Relaxed structures: F-43m GaAs(110) on Amm2 BaTiO3(010)

1 cell of GaAs(110) on 1 of BaTiO3(010), with [1-10] along [100]; the film is strained by +0.6% and −0.6% in the plane and +0.0% along its normal. The learned potential PET-MAD placed the film on the substrate, for up to three pairs of terminations. DFT then relaxed up to 6 Å on each side of the interface, with the rest of the substrate held and the rest of the film rigid, and the same atoms of each slab alone.

The strained slab of F-43m GaAs(110) alone (12 As and 12 Ga atoms), relaxed in r2SCAN+rVV10:
24
Lattice="3.9716 0 0 0 5.6833 0 0 0 35.84" pbc="T T F"
As 0.062 4.026 6.699
Ga 2.048 2.834 7.382
Ga 0.063 5.248 8.847
As 2.049 0.997 8.948
Ga 2.049 2.439 10.948
As 0.063 3.872 10.908
As 2.049 1.01 12.925
Ga 0.062 5.268 12.925
Ga 2.048 2.426 14.923
As 0.063 3.852 14.923
As 2.049 1.01 16.921
Ga 0.062 5.268 16.921
Ga 2.048 2.426 18.918
As 0.063 3.852 18.918
As 2.049 1.01 20.916
Ga 0.062 5.268 20.916
Ga 2.048 2.426 22.913
As 0.063 3.852 22.913
As 2.051 1.036 24.926
Ga 0.065 5.285 24.893
As 0.067 3.841 26.887
Ga 2.054 2.413 26.991
Ga 0.06 5.673 28.464
As 2.047 1.187 29.14
